Relaxed structures: P21/c TaON(100) on Ia-3 Lu2O3(100)

4 cells of TaON(100) on 1 of Lu2O3(100), with [010] along [001]; the film is strained by +1.8% and −1.1% in the plane and −0.2% along its normal. The learned potential PET-MAD placed the film on the substrate, for up to three pairs of terminations. DFT then relaxed up to 6 Å on each side of the interface, with the rest of the substrate held and the rest of the film rigid, and the same atoms of each slab alone.

The interface (64 Lu, 64 N, 160 O and 64 Ta atoms), relaxed in r2SCAN+rVV10:
352
Lattice="10.2395 0 0 0 10.2395 0 0 0 56" pbc="T T F"
O 6.517 3.846 6.976
O 8.832 6.405 6.973
Lu 7.676 5.127 8.116
Lu 5.659 2.553 8.209
Lu 9.704 7.688 8.212
Lu 2.559 0.004 8.602
O 3.798 1.747 8.997
O 1.325 8.504 8.996
O 6.686 1.093 9.285
O 9.054 3.707 9.269
O 6.299 6.54 9.266
O 8.674 9.147 9.283
O 1.27 1.055 9.776
O 6.228 3.75 9.815
O 9.127 6.491 9.813
O 3.849 9.192 9.777
Lu 7.818 2.479 10.508
Lu 7.538 7.766 10.506
Lu 5.226 0.359 10.617
Lu 10.132 9.886 10.617
Lu 2.593 2.447 10.703
Lu 9.99 4.841 10.734
Lu 5.369 5.402 10.734
Lu 2.527 7.798 10.703
O 9.189 1.201 11.699
O 3.978 3.891 11.654
O 1.143 6.353 11.653
O 6.17 9.043 11.7
O 1.203 3.571 11.95
O 3.92 6.671 11.949
O 3.575 1.12 11.982
O 1.545 9.122 11.982
O 6.389 1.565 12.129
O 8.62 3.979 12.064
O 6.742 6.266 12.062
O 8.974 8.679 12.129
Lu 2.561 5.123 12.841
Lu 7.679 0.001 12.911
Lu 4.814 2.562 13.22
Lu 9.9 2.554 13.229
Lu 0.304 7.681 13.221
Lu 5.458 7.688 13.227
Lu 2.559 0 13.575
Lu 7.678 5.121 13.616
O 1.23 1.562 14.363
O 6.349 3.558 14.363
O 9.01 6.682 14.363
O 3.89 8.678 14.363
O 8.678 1.11 14.483
O 3.558 4.01 14.483
O 1.562 6.229 14.483
O 6.682 9.13 14.483
O 4.01 1.23 14.816
O 9.13 3.89 14.816
O 6.229 6.349 14.816
O 1.11 9.01 14.816
Lu 0 0.339 15.813
Lu 2.56 2.56 15.813
Lu 7.68 2.56 15.813
Lu 5.12 4.78 15.813
Lu 0 5.459 15.813
Lu 2.56 7.68 15.813
Lu 7.68 7.68 15.813
Lu 5.12 9.9 15.813
O 6.229 1.23 16.811
O 1.11 3.89 16.811
O 4.01 6.349 16.811
O 9.13 9.01 16.811
O 1.562 1.11 17.144
O 6.682 4.01 17.144
O 8.678 6.229 17.144
O 3.558 9.13 17.144
O 9.01 1.562 17.264
O 3.89 3.558 17.264
O 1.23 6.682 17.264
O 6.349 8.678 17.264
Lu 7.68 0 18.034
Lu 2.56 5.12 18.034
Lu 0.339 2.56 18.373
Lu 5.459 2.56 18.373
Lu 4.78 7.68 18.373
Lu 9.9 7.68 18.373
Lu 2.56 0 18.713
Lu 7.68 5.12 18.713
O 3.89 1.562 19.483
O 9.01 3.558 19.483
O 6.349 6.682 19.483
O 1.23 8.678 19.483
O 6.682 1.11 19.603
O 1.562 4.01 19.603
O 3.558 6.229 19.603
O 8.678 9.13 19.603
O 1.11 1.23 19.935
O 6.229 3.89 19.935
O 9.13 6.349 19.935
O 4.01 9.01 19.935
Lu 5.12 0.339 20.933
Lu 2.56 2.56 20.933
Lu 7.68 2.56 20.933
Lu 0 4.78 20.933
Lu 5.12 5.459 20.933
Lu 2.56 7.68 20.933
Lu 7.68 7.68 20.933
Lu 0 9.9 20.933
O 9.13 1.23 21.931
O 4.01 3.89 21.931
O 1.11 6.349 21.931
O 6.229 9.01 21.931
O 3.558 1.11 22.263
O 8.678 4.01 22.263
O 6.682 6.229 22.263
O 1.562 9.13 22.263
O 6.349 1.562 22.384
O 1.23 3.558 22.384
O 3.89 6.682 22.384
O 9.01 8.678 22.384
Lu 7.679 0.01 23.115
Lu 2.56 5.12 23.103
Lu 4.771 2.534 23.497
Lu 9.927 2.554 23.508
Lu 0.376 7.69 23.503
Lu 5.436 7.68 23.501
Lu 2.553 10.237 23.842
Lu 7.697 5.117 23.896
O 1.242 1.549 24.57
O 3.51 3.973 24.628
O 3.863 8.658 24.639
O 8.679 1.106 24.718
O 1.65 6.269 24.67
O 9.083 6.644 24.73
O 6.664 9.156 24.663
O 6.333 3.576 24.754
O 4.042 1.185 25.019
O 9.117 3.87 25.103
O 6.295 6.379 25.071
O 1.077 9.021 25.059
Lu 4.901 4.828 25.915
Lu 7.736 7.897 25.903
Lu 7.7 2.399 26.005
Lu 0.256 5.425 25.971
Lu 0.026 0.315 26.109
Lu 2.665 2.473 26.139
Lu 5.053 9.852 26.09
Lu 2.494 7.788 26.243
O 6.37 1.044 26.908
O 1.228 3.87 26.997
O 3.983 6.386 27.013
O 8.927 9.202 27.044
O 1.487 1.162 27.31
O 3.97 3.667 27.318
O 1.233 6.566 27.386
O 6.398 8.517 27.381
O 8.908 1.679 27.65
O 3.736 8.998 27.562
Lu 7.509 0.021 28.235
Lu 2.602 5.108 28.27
Lu 0.428 2.539 28.465
Lu 4.951 7.603 28.496
O 9.838 4.357 29.528
O 2.262 3.359 29.609
O 4.211 5.793 29.62
O 6.654 6.4 29.997
O 6.638 1.088 30.146
O 6.255 3.725 30.128
O 6.171 8.883 30.06
O 0.894 1.318 30.191
O 1.528 6.154 30.208
O 1.117 8.855 30.22
Ta 5.306 5.24 31.033
Ta 0.066 5.148 31.105
Ta 5.419 0.053 31.324
Ta 2.31 2.552 31.257
Ta 7.258 2.662 31.347
Ta 7.297 7.673 31.313
Ta 2.143 7.68 31.363
Ta 0.254 10.21 31.397
N 3.81 1.243 31.862
N 8.863 6.372 31.881
N 3.767 8.922 31.868
N 8.884 8.931 31.895
N 8.912 1.253 31.95
N 3.758 3.826 31.956
N 8.796 3.797 31.994
N 3.764 6.378 32.072
N 1.177 3.878 32.313
N 6.257 6.474 32.51
N 6.279 1.352 32.625
N 6.326 3.911 32.649
N 6.373 9.037 32.589
N 1.21 1.289 32.662
N 1.129 6.461 32.662
N 1.272 8.974 32.711
Ta 9.939 2.576 33.24
Ta 2.703 5.135 33.226
Ta 2.745 0.018 33.271
Ta 7.882 0.035 33.279
Ta 4.793 2.63 33.272
Ta 7.822 5.114 33.263
Ta 4.765 7.687 33.281
Ta 9.919 7.655 33.287
O 3.353 1.74 34.36
O 8.477 1.744 34.38
O 4.155 4.309 34.391
O 9.321 4.305 34.36
O 3.325 6.875 34.414
O 8.435 6.861 34.354
O 4.196 9.427 34.364
O 9.308 9.429 34.366
O 1.659 0 35.041
O 6.754 0.024 35.017
O 0.798 2.586 34.992
O 5.894 2.587 35.028
O 1.622 5.123 35.004
O 6.751 5.141 35.018
O 5.896 7.69 35.01
O 0.732 7.676 35.052
Ta 2.242 1.754 36.127
Ta 7.362 1.754 36.127
Ta 0.161 4.318 36.125
Ta 5.281 4.318 36.125
Ta 2.242 6.874 36.127
Ta 7.362 6.874 36.127
Ta 0.161 9.437 36.125
Ta 5.281 9.437 36.125
N 3.803 0.415 36.859
N 8.923 0.415 36.859
N 3.735 2.974 36.86
N 8.854 2.974 36.86
N 3.803 5.535 36.859
N 8.923 5.535 36.859
N 3.735 8.094 36.86
N 8.854 8.094 36.86
N 1.171 0.54 37.408
N 6.29 0.54 37.408
N 1.238 3.1 37.409
N 6.357 3.1 37.409
N 1.171 5.66 37.408
N 6.29 5.66 37.408
N 1.238 8.22 37.409
N 6.357 8.22 37.409
Ta 4.807 1.757 38.144
Ta 9.927 1.757 38.144
Ta 2.725 4.322 38.143
Ta 7.845 4.322 38.143
Ta 4.807 6.877 38.144
Ta 9.927 6.877 38.144
Ta 2.725 9.442 38.143
Ta 7.845 9.442 38.143
O 3.359 0.915 39.264
O 8.479 0.915 39.264
O 4.181 3.479 39.263
O 9.3 3.479 39.263
O 3.359 6.035 39.264
O 8.479 6.035 39.264
O 4.181 8.599 39.263
O 9.3 8.599 39.263
O 0.789 1.776 39.888
O 5.908 1.776 39.888
O 1.615 4.344 39.884
O 6.735 4.344 39.884
O 0.789 6.896 39.888
O 5.908 6.896 39.888
O 1.615 9.464 39.884
O 6.735 9.464 39.884
Ta 2.242 0.939 41.007
Ta 7.362 0.939 41.007
Ta 0.161 3.503 41.005
Ta 5.281 3.503 41.005
Ta 2.242 6.059 41.007
Ta 7.362 6.059 41.007
Ta 0.161 8.623 41.005
Ta 5.281 8.623 41.005
N 3.735 2.16 41.74
N 8.854 2.16 41.74
N 3.803 4.72 41.739
N 8.923 4.72 41.739
N 3.735 7.28 41.74
N 8.854 7.28 41.74
N 3.803 9.84 41.739
N 8.923 9.84 41.739
N 1.238 2.286 42.289
N 6.357 2.286 42.289
N 1.171 4.845 42.288
N 6.29 4.845 42.288
N 1.238 7.406 42.289
N 6.357 7.406 42.289
N 1.171 9.965 42.288
N 6.29 9.965 42.288
Ta 4.807 0.943 43.024
Ta 9.927 0.943 43.024
Ta 2.725 3.507 43.022
Ta 7.845 3.507 43.022
Ta 4.807 6.062 43.024
Ta 9.927 6.062 43.024
Ta 2.725 8.627 43.022
Ta 7.845 8.627 43.022
O 3.335 0.114 44.117
O 8.455 0.114 44.117
O 4.199 2.675 44.117
O 9.318 2.675 44.117
O 3.335 5.234 44.117
O 8.455 5.234 44.117
O 4.199 7.794 44.117
O 9.318 7.794 44.117
O 0.799 0.98 44.783
O 5.919 0.98 44.783
O 1.615 3.54 44.782
O 6.735 3.54 44.782
O 0.799 6.1 44.783
O 5.919 6.1 44.783
O 1.615 8.66 44.782
O 6.735 8.66 44.782
Ta 2.2 0.132 45.899
Ta 7.32 0.132 45.899
Ta 0.21 2.691 45.897
Ta 5.33 2.691 45.897
Ta 2.2 5.251 45.899
Ta 7.32 5.251 45.899
Ta 0.21 7.811 45.897
Ta 5.33 7.811 45.897
N 3.726 1.365 46.509
N 8.845 1.365 46.509
N 3.808 3.925 46.511
N 8.928 3.925 46.511
N 3.726 6.485 46.509
N 8.845 6.485 46.509
N 3.808 9.045 46.511
N 8.928 9.045 46.511
N 1.222 1.474 47.254
N 6.342 1.474 47.254
N 1.191 4.034 47.254
N 6.311 4.034 47.254
N 1.222 6.594 47.254
N 6.342 6.594 47.254
N 1.191 9.153 47.254
N 6.311 9.153 47.254
Ta 4.682 0.138 47.846
Ta 9.802 0.138 47.846
Ta 2.848 2.697 47.844
Ta 7.968 2.697 47.844
Ta 4.682 5.257 47.846
Ta 9.802 5.257 47.846
Ta 2.848 7.816 47.844
Ta 7.968 7.816 47.844
O 3.873 1.537 48.986
O 8.993 1.537 48.986
O 3.662 4.096 48.987
O 8.781 4.096 48.987
O 3.873 6.657 48.986
O 8.993 6.657 48.986
O 3.662 9.216 48.987
O 8.781 9.216 48.987

The strained slab of P21/c TaON(100) alone (64 N, 64 O and 64 Ta atoms), relaxed in r2SCAN+rVV10:
192
Lattice="10.2395 0 0 0 10.2395 0 0 0 32" pbc="T T F"
O 1.424 1.121 6.607
O 6.544 1.121 6.607
O 1.085 3.68 6.608
O 6.205 3.68 6.608
O 1.424 6.24 6.607
O 6.544 6.24 6.607
O 1.085 8.799 6.608
O 6.205 8.8 6.608
Ta 0.343 0.039 7.736
Ta 5.463 0.04 7.736
Ta 2.168 2.6 7.737
Ta 7.287 2.6 7.737
Ta 0.343 5.159 7.736
Ta 5.463 5.159 7.736
Ta 2.168 7.719 7.737
Ta 7.287 7.719 7.737
N 3.853 1.24 8.329
N 8.973 1.24 8.329
N 3.778 3.799 8.329
N 8.897 3.799 8.329
N 3.853 6.359 8.329
N 8.973 6.359 8.329
N 3.778 8.919 8.329
N 8.897 8.919 8.329
N 1.222 1.342 9.076
N 6.342 1.342 9.076
N 1.288 3.902 9.076
N 6.407 3.902 9.076
N 1.222 6.461 9.076
N 6.342 6.461 9.076
N 1.288 9.021 9.076
N 6.407 9.021 9.076
Ta 2.809 0.012 9.686
Ta 7.929 0.012 9.686
Ta 4.821 2.571 9.688
Ta 9.941 2.571 9.688
Ta 2.809 5.131 9.686
Ta 7.929 5.131 9.686
Ta 4.821 7.691 9.688
Ta 9.941 7.691 9.688
O 3.402 1.739 10.797
O 8.522 1.739 10.797
O 4.229 4.3 10.796
O 9.348 4.3 10.796
O 3.402 6.859 10.797
O 8.522 6.859 10.797
O 4.229 9.42 10.796
O 9.348 9.42 10.796
O 1.691 0.018 11.453
O 6.811 0.018 11.453
O 0.82 2.576 11.453
O 5.94 2.576 11.453
O 1.691 5.138 11.453
O 6.811 5.138 11.453
O 0.82 7.696 11.453
O 5.94 7.696 11.453
Ta 2.293 1.754 12.553
Ta 7.413 1.754 12.553
Ta 0.213 4.317 12.552
Ta 5.333 4.317 12.552
Ta 2.293 6.874 12.553
Ta 7.413 6.874 12.553
Ta 0.213 9.437 12.552
Ta 5.333 9.437 12.552
N 3.854 0.415 13.286
N 8.974 0.415 13.286
N 3.786 2.974 13.286
N 8.906 2.974 13.286
N 3.854 5.535 13.286
N 8.974 5.535 13.286
N 3.786 8.094 13.286
N 8.906 8.094 13.286
N 1.222 0.54 13.835
N 6.342 0.54 13.835
N 1.289 3.1 13.835
N 6.409 3.1 13.835
N 1.222 5.659 13.835
N 6.342 5.659 13.835
N 1.289 8.22 13.835
N 6.409 8.22 13.835
Ta 4.858 1.757 14.571
Ta 9.978 1.757 14.571
Ta 2.777 4.322 14.569
Ta 7.897 4.322 14.569
Ta 4.858 6.877 14.571
Ta 9.978 6.877 14.571
Ta 2.777 9.442 14.569
Ta 7.897 9.442 14.569
O 3.411 0.915 15.69
O 8.53 0.915 15.69
O 4.232 3.479 15.689
O 9.352 3.479 15.689
O 3.411 6.035 15.69
O 8.53 6.035 15.69
O 4.232 8.599 15.689
O 9.352 8.599 15.689
O 0.84 1.776 16.314
O 5.96 1.776 16.314
O 1.667 4.344 16.311
O 6.787 4.344 16.311
O 0.84 6.896 16.314
O 5.96 6.896 16.314
O 1.667 9.464 16.311
O 6.787 9.464 16.311
Ta 2.293 0.939 17.433
Ta 7.413 0.939 17.433
Ta 0.213 3.503 17.431
Ta 5.333 3.503 17.431
Ta 2.293 6.059 17.433
Ta 7.413 6.059 17.433
Ta 0.213 8.623 17.431
Ta 5.333 8.623 17.431
N 3.786 2.16 18.166
N 8.906 2.16 18.166
N 3.854 4.72 18.166
N 8.974 4.72 18.166
N 3.786 7.279 18.166
N 8.906 7.279 18.166
N 3.854 9.84 18.166
N 8.974 9.84 18.166
N 1.289 2.286 18.715
N 6.409 2.286 18.715
N 1.222 4.845 18.715
N 6.342 4.845 18.715
N 1.289 7.406 18.715
N 6.409 7.406 18.715
N 1.222 9.964 18.715
N 6.342 9.964 18.715
Ta 2.777 3.507 19.449
Ta 7.897 3.507 19.449
Ta 2.777 8.627 19.449
Ta 7.897 8.627 19.449
Ta 4.858 0.943 19.451
Ta 9.978 0.943 19.451
Ta 4.858 6.062 19.451
Ta 9.978 6.062 19.451
O 3.386 0.114 20.543
O 8.506 0.114 20.543
O 4.25 2.674 20.543
O 9.37 2.674 20.543
O 3.386 5.233 20.543
O 8.506 5.233 20.543
O 4.25 7.794 20.543
O 9.37 7.794 20.543
O 0.851 0.98 21.209
O 5.97 0.98 21.209
O 1.667 3.54 21.209
O 6.787 3.54 21.209
O 0.851 6.1 21.209
O 5.97 6.1 21.209
O 1.667 8.66 21.209
O 6.787 8.66 21.209
Ta 2.252 0.132 22.326
Ta 7.371 0.132 22.326
Ta 0.262 2.691 22.323
Ta 5.381 2.691 22.323
Ta 2.252 5.251 22.326
Ta 7.371 5.251 22.326
Ta 0.262 7.811 22.323
Ta 5.381 7.811 22.323
N 3.777 1.365 22.935
N 8.897 1.365 22.935
N 3.859 3.925 22.937
N 8.979 3.925 22.937
N 3.777 6.485 22.935
N 8.897 6.485 22.935
N 3.859 9.045 22.937
N 8.979 9.045 22.937
N 1.273 1.474 23.68
N 6.393 1.474 23.68
N 1.243 4.034 23.681
N 6.362 4.034 23.681
N 1.273 6.594 23.68
N 6.393 6.594 23.68
N 1.243 9.153 23.681
N 6.362 9.153 23.681
Ta 4.734 0.137 24.272
Ta 9.853 0.137 24.272
Ta 2.9 2.697 24.27
Ta 8.02 2.697 24.27
Ta 4.734 5.257 24.272
Ta 9.853 5.257 24.272
Ta 2.9 7.816 24.27
Ta 8.02 7.816 24.27
O 3.925 1.537 25.413
O 9.045 1.537 25.413
O 3.713 4.096 25.413
O 8.833 4.096 25.413
O 3.925 6.656 25.413
O 9.045 6.656 25.413
O 3.713 9.216 25.413
O 8.833 9.216 25.413

The interface (64 Lu, 64 N, 160 O and 64 Ta atoms), relaxed in r2SCAN+rVV10:
352
Lattice="10.2395 0 0 0 10.2395 0 0 0 56" pbc="T T F"
O 8.641 6.395 7.006
Lu 4.771 7.437 8.212
Lu 9.754 7.615 8.213
Lu 2.535 0.127 8.549
Lu 7.916 5.096 8.462
O 1.357 8.552 8.944
O 3.85 1.578 9.182
O 9.248 3.618 9.221
O 6.37 6.756 9.162
O 3.634 6.191 9.27
O 4.071 9.027 9.306
O 8.786 9.011 9.296
O 6.956 0.855 9.434
O 1.242 1.13 9.743
O 6.459 3.995 9.651
O 9.104 6.34 9.778
Lu 5.287 0.431 10.437
Lu 7.758 2.461 10.396
Lu 5.215 5.334 10.625
Lu 2.547 7.615 10.611
Lu 10.178 9.929 10.616
Lu 2.668 2.428 10.708
Lu 7.63 7.798 10.651
Lu 10.121 4.731 10.762
O 1.131 6.339 11.617
O 9.194 1.216 11.701
O 4.031 3.875 11.669
O 6.14 9.032 11.664
O 1.57 9.105 11.924
O 3.576 1.097 11.999
O 1.256 3.55 11.994
O 8.688 4.011 12.045
O 6.685 6.244 11.984
O 6.373 1.624 12.071
O 3.877 6.683 12.086
O 8.98 8.693 12.135
Lu 7.64 0.053 12.865
Lu 2.584 5.116 12.877
Lu 4.822 2.536 13.217
Lu 9.899 2.548 13.224
Lu 0.331 7.689 13.208
Lu 5.445 7.681 13.207
Lu 2.564 10.225 13.544
Lu 7.667 5.125 13.563
O 1.23 1.562 14.349
O 6.349 3.558 14.349
O 9.01 6.682 14.349
O 3.89 8.678 14.349
O 8.678 1.11 14.47
O 3.558 4.01 14.47
O 1.562 6.229 14.47
O 6.682 9.13 14.47
O 4.01 1.23 14.802
O 9.13 3.89 14.802
O 6.229 6.349 14.802
O 1.11 9.01 14.802
Lu 0 0.339 15.8
Lu 2.56 2.56 15.8
Lu 7.68 2.56 15.8
Lu 5.12 4.78 15.8
Lu 0 5.459 15.8
Lu 2.56 7.68 15.8
Lu 7.68 7.68 15.8
Lu 5.12 9.9 15.8
O 6.229 1.23 16.797
O 1.11 3.89 16.797
O 4.01 6.349 16.797
O 9.13 9.01 16.797
O 1.562 1.11 17.13
O 6.682 4.01 17.13
O 8.678 6.229 17.13
O 3.558 9.13 17.13
O 9.01 1.562 17.25
O 3.89 3.558 17.25
O 1.23 6.682 17.25
O 6.349 8.678 17.25
Lu 7.68 0 18.02
Lu 2.56 5.12 18.02
Lu 0.339 2.56 18.359
Lu 5.459 2.56 18.359
Lu 4.78 7.68 18.359
Lu 9.9 7.68 18.359
Lu 2.56 0 18.699
Lu 7.68 5.12 18.699
O 3.89 1.562 19.469
O 9.01 3.558 19.469
O 6.349 6.682 19.469
O 1.23 8.678 19.469
O 6.682 1.11 19.589
O 1.562 4.01 19.589
O 3.558 6.229 19.589
O 8.678 9.13 19.589
O 1.11 1.23 19.921
O 6.229 3.89 19.921
O 9.13 6.349 19.921
O 4.01 9.01 19.921
Lu 5.12 0.339 20.919
Lu 2.56 2.56 20.919
Lu 7.68 2.56 20.919
Lu 0 4.78 20.919
Lu 5.12 5.459 20.919
Lu 2.56 7.68 20.919
Lu 7.68 7.68 20.919
Lu 0 9.9 20.919
O 9.13 1.23 21.917
O 4.01 3.89 21.917
O 1.11 6.349 21.917
O 6.229 9.01 21.917
O 3.558 1.11 22.25
O 8.678 4.01 22.25
O 6.682 6.229 22.25
O 1.562 9.13 22.25
O 6.349 1.562 22.37
O 1.23 3.558 22.37
O 3.89 6.682 22.37
O 9.01 8.678 22.37
Lu 7.67 0.011 23.135
Lu 2.563 5.121 23.126
Lu 4.77 2.551 23.466
Lu 9.891 2.569 23.475
Lu 0.345 7.699 23.491
Lu 5.425 7.704 23.483
Lu 7.699 5.157 23.831
Lu 2.597 10.198 23.832
O 1.236 1.538 24.538
O 6.354 3.599 24.508
O 3.892 8.661 24.632
O 8.654 1.147 24.68
O 3.524 3.97 24.661
O 1.558 6.242 24.674
O 6.653 9.158 24.718
O 9.016 6.707 24.767
O 6.245 6.381 25.005
O 1.091 9.024 25.002
O 4.062 1.226 25.062
O 9.137 3.919 25.09
Lu 5.088 4.84 25.94
Lu 0.007 0.343 25.991
Lu 2.545 2.488 25.989
Lu 7.627 2.602 25.986
Lu 0.163 5.527 25.99
Lu 7.56 7.823 26.003
Lu 2.52 7.796 26.218
Lu 5.027 9.864 26.233
O 3.851 6.248 26.864
O 9.012 9.117 26.877
O 1.166 3.957 27.024
O 6.24 1.204 27.313
O 3.851 3.505 27.332
O 6.598 3.999 27.279
O 3.348 9.367 27.261
O 1.369 1.27 27.385
O 8.939 1.656 27.398
O 1.196 6.591 27.534
O 6.44 8.714 27.563
Lu 7.815 10.155 28.137
Lu 2.671 5.225 28.164
Lu 0.265 2.622 28.342
Lu 5.358 2.794 28.388
O 1.959 3.457 29.619
O 4.883 4.539 29.634
O 9.133 1.667 30.137
O 8.974 4.156 30.123
O 3.391 6.511 30.118
O 8.653 9.419 30.139
O 4.114 1.795 30.154
O 8.962 6.791 30.159
O 3.723 9.293 30.162
Ta 2.677 2.785 31.161
Ta 4.848 5.428 31.196
Ta 4.71 0.229 31.291
Ta 9.832 0.225 31.332
Ta 8.03 2.843 31.336
Ta 9.83 5.407 31.334
Ta 2.789 7.939 31.263
Ta 7.943 7.898 31.291
N 6.341 6.729 31.849
N 1.227 1.589 31.904
N 6.405 1.603 31.852
N 6.384 4.15 31.946
N 1.184 6.723 31.889
N 1.194 9.278 31.872
N 6.294 9.285 31.901
N 1.143 4.189 32.017
N 3.797 4.08 32.326
N 3.758 1.475 32.62
N 8.886 1.514 32.63
N 3.73 6.694 32.599
N 3.787 9.194 32.639
N 8.928 9.182 32.616
N 8.924 4.08 32.653
N 8.833 6.642 32.654
Ta 5.296 2.829 33.176
Ta 2.27 5.407 33.221
Ta 5.283 7.971 33.242
Ta 2.275 0.286 33.256
Ta 7.343 0.278 33.252
Ta 0.231 2.851 33.29
Ta 7.338 5.381 33.282
Ta 0.21 7.952 33.261
O 5.921 1.119 34.334
O 5.909 6.241 34.342
O 6.755 8.795 34.35
O 0.821 1.118 34.366
O 1.692 3.67 34.365
O 6.735 3.664 34.369
O 0.823 6.236 34.355
O 1.641 8.791 34.352
O 3.346 0.285 35.02
O 8.473 0.282 35.001
O 4.213 2.844 34.969
O 9.352 2.852 35.015
O 3.381 5.39 34.973
O 8.466 5.394 35.015
O 4.224 7.973 35.018
O 9.336 7.954 35.01
Ta 4.824 1.104 36.11
Ta 9.943 1.104 36.11
Ta 2.743 3.66 36.108
Ta 7.863 3.66 36.108
Ta 4.824 6.224 36.11
Ta 9.943 6.224 36.11
Ta 2.743 8.78 36.108
Ta 7.863 8.78 36.108
N 1.265 2.443 36.843
N 6.385 2.443 36.843
N 1.197 5.003 36.843
N 6.316 5.003 36.843
N 1.265 7.563 36.843
N 6.385 7.563 36.843
N 1.197 10.123 36.843
N 6.316 10.123 36.843
N 3.752 2.318 37.392
N 8.872 2.318 37.392
N 3.819 4.877 37.392
N 8.939 4.877 37.392
N 3.752 7.438 37.392
N 8.872 7.438 37.392
N 3.819 9.997 37.392
N 8.939 9.997 37.392
Ta 2.269 1.101 38.128
Ta 7.389 1.101 38.128
Ta 0.187 3.656 38.126
Ta 5.307 3.656 38.126
Ta 2.269 6.221 38.128
Ta 7.389 6.221 38.128
Ta 0.187 8.775 38.126
Ta 5.307 8.775 38.126
O 0.821 1.943 39.247
O 5.941 1.943 39.247
O 1.643 4.498 39.246
O 6.762 4.498 39.246
O 0.821 7.063 39.247
O 5.941 7.063 39.247
O 1.643 9.618 39.246
O 6.762 9.618 39.246
O 3.37 1.081 39.871
O 8.49 1.081 39.871
O 4.197 3.634 39.867
O 9.317 3.634 39.867
O 3.37 6.201 39.871
O 8.49 6.201 39.871
O 4.197 8.753 39.867
O 9.317 8.753 39.867
Ta 4.824 1.919 40.99
Ta 9.943 1.919 40.99
Ta 2.743 4.475 40.988
Ta 7.863 4.475 40.988
Ta 4.824 7.038 40.99
Ta 9.943 7.038 40.99
Ta 2.743 9.594 40.988
Ta 7.863 9.594 40.988
N 1.197 0.698 41.723
N 6.316 0.698 41.723
N 1.265 3.258 41.722
N 6.385 3.258 41.722
N 1.197 5.818 41.723
N 6.316 5.818 41.723
N 1.265 8.377 41.722
N 6.385 8.377 41.722
N 3.819 0.572 42.272
N 8.939 0.572 42.272
N 3.752 3.133 42.271
N 8.872 3.133 42.271
N 3.819 5.692 42.272
N 8.939 5.692 42.272
N 3.752 8.252 42.271
N 8.872 8.252 42.271
Ta 2.269 1.915 43.007
Ta 7.389 1.915 43.007
Ta 0.187 4.47 43.006
Ta 5.307 4.47 43.006
Ta 2.269 7.035 43.007
Ta 7.389 7.035 43.007
Ta 0.187 9.59 43.006
Ta 5.307 9.59 43.006
O 1.661 0.184 44.1
O 6.78 0.184 44.1
O 0.797 2.744 44.1
O 5.917 2.744 44.1
O 1.661 5.303 44.1
O 6.78 5.303 44.1
O 0.797 7.864 44.1
O 5.917 7.864 44.1
O 3.381 1.878 44.766
O 8.501 1.878 44.766
O 4.197 4.438 44.766
O 9.317 4.438 44.766
O 3.381 6.997 44.766
O 8.501 6.997 44.766
O 4.197 9.557 44.766
O 9.317 9.557 44.766
Ta 2.792 0.167 45.88
Ta 7.912 0.167 45.88
Ta 4.782 2.726 45.883
Ta 9.901 2.726 45.883
Ta 2.792 5.287 45.88
Ta 7.912 5.287 45.88
Ta 4.782 7.846 45.883
Ta 9.901 7.846 45.883
N 1.188 1.493 46.492
N 6.307 1.493 46.492
N 1.27 4.052 46.494
N 6.389 4.052 46.494
N 1.188 6.612 46.492
N 6.307 6.612 46.492
N 1.27 9.172 46.494
N 6.389 9.172 46.494
N 3.804 1.384 47.237
N 8.923 1.384 47.237
N 3.773 3.944 47.237
N 8.893 3.944 47.237
N 3.804 6.503 47.237
N 8.923 6.503 47.237
N 3.773 9.064 47.237
N 8.893 9.064 47.237
Ta 0.31 0.161 47.827
Ta 5.43 0.161 47.827
Ta 2.144 2.721 47.829
Ta 7.264 2.721 47.829
Ta 0.31 5.281 47.827
Ta 5.43 5.281 47.827
Ta 2.144 7.84 47.829
Ta 7.264 7.84 47.829
O 1.335 1.321 48.97
O 6.455 1.321 48.97
O 1.123 3.882 48.97
O 6.243 3.882 48.97
O 1.335 6.441 48.97
O 6.455 6.441 48.97
O 1.123 9.002 48.97
O 6.243 9.002 48.97
